Relaxed structures from a DFT study of C2H2 adsorbed on Ir(111) precovered with 15.5 Zn per nm²

They can include metastable forms and reference structures, such as a clean host or a free molecule. Learned potentials proposed many of the starting structures, and made any amorphous part.

A slab (C2H2Ir96Zn16), relaxed in rev-vdW-DF2 with the first 64 atoms held:
116
Lattice="10.9144 0 0 -5.4572 9.4522 0 0 0 30" pbc="T T F"
Ir 1.364 0.788 6
Ir 4.093 0.788 6
Ir 6.822 0.788 6
Ir 9.55 0.788 6
Ir 0 3.151 6
Ir 2.729 3.151 6
Ir 5.457 3.151 6
Ir 8.186 3.151 6
Ir -1.364 5.514 6
Ir 1.364 5.514 6
Ir 4.093 5.514 6
Ir 6.822 5.514 6
Ir -2.729 7.877 6
Ir 0 7.877 6
Ir 2.729 7.877 6
Ir 5.457 7.877 6
Ir 0 0 8.228
Ir 2.729 0 8.228
Ir 5.457 0 8.228
Ir 8.186 0 8.228
Ir -1.364 2.363 8.228
Ir 1.364 2.363 8.228
Ir 4.093 2.363 8.228
Ir 6.822 2.363 8.228
Ir -2.729 4.726 8.228
Ir 0 4.726 8.228
Ir 2.729 4.726 8.228
Ir 5.457 4.726 8.228
Ir -4.093 7.089 8.228
Ir -1.364 7.089 8.228
Ir 1.364 7.089 8.228
Ir 4.093 7.089 8.228
Ir 0 1.575 10.456
Ir 2.729 1.575 10.456
Ir 5.457 1.575 10.456
Ir 8.186 1.575 10.456
Ir -1.364 3.938 10.456
Ir 1.364 3.938 10.456
Ir 4.093 3.938 10.456
Ir 6.822 3.938 10.456
Ir -2.729 6.301 10.456
Ir 0 6.301 10.456
Ir 2.729 6.301 10.456
Ir 5.457 6.301 10.456
Ir -4.093 8.665 10.456
Ir -1.364 8.665 10.456
Ir 1.364 8.665 10.456
Ir 4.093 8.665 10.456
Ir 1.364 0.788 12.684
Ir 4.093 0.788 12.684
Ir 6.822 0.788 12.684
Ir 9.55 0.788 12.684
Ir 0 3.151 12.684
Ir 2.729 3.151 12.684
Ir 5.457 3.151 12.684
Ir 8.186 3.151 12.684
Ir -1.364 5.514 12.684
Ir 1.364 5.514 12.684
Ir 4.093 5.514 12.684
Ir 6.822 5.514 12.684
Ir -2.729 7.877 12.684
Ir 0 7.877 12.684
Ir 2.729 7.877 12.684
Ir 5.457 7.877 12.684
Ir -1.36 2.373 14.904
Ir 1.366 2.36 14.893
Ir 4.097 2.361 14.889
Ir 6.829 2.366 14.894
Ir -2.726 4.728 14.911
Ir 0.001 4.726 14.903
Ir 2.732 4.726 14.893
Ir 5.463 4.724 14.905
Ir -4.087 7.086 14.91
Ir -1.365 7.086 14.911
Ir 1.358 7.081 14.904
Ir 4.107 7.08 14.909
Ir -5.443 9.444 14.909
Ir -2.724 9.448 14.905
Ir 0.001 9.444 14.894
Ir 2.734 9.449 14.871
Ir 0.009 1.571 17.118
Ir 2.738 1.579 17.11
Ir 5.468 1.569 17.093
Ir 8.198 1.552 17.094
Ir -1.361 3.935 17.148
Ir 1.375 3.932 17.112
Ir 4.094 3.929 17.11
Ir 6.827 3.92 17.139
Ir -2.726 6.299 17.142
Ir 0.005 6.3 17.148
Ir 2.737 6.295 17.118
Ir -1.346 8.668 17.139
Ir 1.39 8.666 17.094
Ir 4.096 8.663 17.101
Ir 5.47 6.29 17.154
Ir -4.077 8.659 17.155
Zn 1.363 0.822 19.303
Zn 4.131 0.836 19.286
Zn 6.836 0.779 19.311
Zn 9.564 0.771 19.31
Zn 8.205 3.043 19.271
Zn 0.016 3.143 19.308
Zn 5.435 3.093 19.286
Zn 2.726 3.152 19.317
Zn 6.741 5.399 19.332
Zn -1.339 5.499 19.333
Zn 1.379 5.503 19.308
Zn 4.062 5.498 19.303
Zn 0.102 7.914 19.271
Zn 2.749 7.873 19.31
Zn 5.416 7.901 19.276
Zn -2.669 8.003 19.332
C -2.995 5.663 20.938
C -2.307 6.85 20.938
H 7.952 4.999 21.818
H -1.713 7.151 21.817

A slab (C2H2Ir96Zn16), relaxed in rev-vdW-DF2 with the first 64 atoms held:
116
Lattice="10.9144 0 0 -5.4572 9.4522 0 0 0 30" pbc="T T F"
Ir 1.364 0.788 6
Ir 4.093 0.788 6
Ir 6.822 0.788 6
Ir 9.55 0.788 6
Ir 0 3.151 6
Ir 2.729 3.151 6
Ir 5.457 3.151 6
Ir 8.186 3.151 6
Ir -1.364 5.514 6
Ir 1.364 5.514 6
Ir 4.093 5.514 6
Ir 6.822 5.514 6
Ir -2.729 7.877 6
Ir 0 7.877 6
Ir 2.729 7.877 6
Ir 5.457 7.877 6
Ir 0 0 8.228
Ir 2.729 0 8.228
Ir 5.457 0 8.228
Ir 8.186 0 8.228
Ir -1.364 2.363 8.228
Ir 1.364 2.363 8.228
Ir 4.093 2.363 8.228
Ir 6.822 2.363 8.228
Ir -2.729 4.726 8.228
Ir 0 4.726 8.228
Ir 2.729 4.726 8.228
Ir 5.457 4.726 8.228
Ir -4.093 7.089 8.228
Ir -1.364 7.089 8.228
Ir 1.364 7.089 8.228
Ir 4.093 7.089 8.228
Ir 0 1.575 10.456
Ir 2.729 1.575 10.456
Ir 5.457 1.575 10.456
Ir 8.186 1.575 10.456
Ir -1.364 3.938 10.456
Ir 1.364 3.938 10.456
Ir 4.093 3.938 10.456
Ir 6.822 3.938 10.456
Ir -2.729 6.301 10.456
Ir 0 6.301 10.456
Ir 2.729 6.301 10.456
Ir 5.457 6.301 10.456
Ir -4.093 8.665 10.456
Ir -1.364 8.665 10.456
Ir 1.364 8.665 10.456
Ir 4.093 8.665 10.456
Ir 1.364 0.788 12.684
Ir 4.093 0.788 12.684
Ir 6.822 0.788 12.684
Ir 9.55 0.788 12.684
Ir 0 3.151 12.684
Ir 2.729 3.151 12.684
Ir 5.457 3.151 12.684
Ir 8.186 3.151 12.684
Ir -1.364 5.514 12.684
Ir 1.364 5.514 12.684
Ir 4.093 5.514 12.684
Ir 6.822 5.514 12.684
Ir -2.729 7.877 12.684
Ir 0 7.877 12.684
Ir 2.729 7.877 12.684
Ir 5.457 7.877 12.684
Ir -1.363 2.368 14.894
Ir 1.368 2.36 14.89
Ir 4.099 2.36 14.893
Ir 6.826 2.372 14.905
Ir -2.721 4.728 14.911
Ir 0.004 4.724 14.904
Ir 2.734 4.726 14.893
Ir 5.465 4.725 14.904
Ir -4.082 7.086 14.912
Ir -1.361 7.085 14.91
Ir 1.359 7.08 14.909
Ir 4.107 7.081 14.904
Ir -5.449 9.444 14.895
Ir -2.724 9.448 14.904
Ir -0.006 9.444 14.909
Ir 2.731 9.449 14.871
Ir 0.007 1.568 17.097
Ir 2.74 1.579 17.111
Ir 5.466 1.573 17.117
Ir 8.194 1.553 17.094
Ir -1.35 3.921 17.139
Ir 1.383 3.929 17.108
Ir 4.101 3.932 17.115
Ir 6.837 3.933 17.149
Ir -2.714 6.298 17.143
Ir 2.741 6.295 17.119
Ir 5.472 6.3 17.146
Ir -4.091 8.669 17.136
Ir 1.381 8.664 17.101
Ir 4.087 8.666 17.094
Ir 0.008 6.291 17.158
Ir -1.359 8.66 17.157
Zn 1.35 0.834 19.284
Zn 4.118 0.822 19.307
Zn 6.827 0.773 19.312
Zn 9.554 0.779 19.31
Zn 8.181 3.043 19.272
Zn 0.044 3.095 19.283
Zn 5.46 3.141 19.314
Zn 2.753 3.151 19.319
Zn -1.267 5.398 19.329
Zn 1.416 5.498 19.302
Zn 4.1 5.502 19.311
Zn 6.815 5.497 19.338
Zn 0.061 7.905 19.28
Zn 2.728 7.873 19.31
Zn 5.376 7.912 19.268
Zn -2.765 8 19.331
C -2.438 5.66 20.942
C -3.121 6.849 20.942
H -2.469 4.997 21.822
H -3.712 7.155 21.821
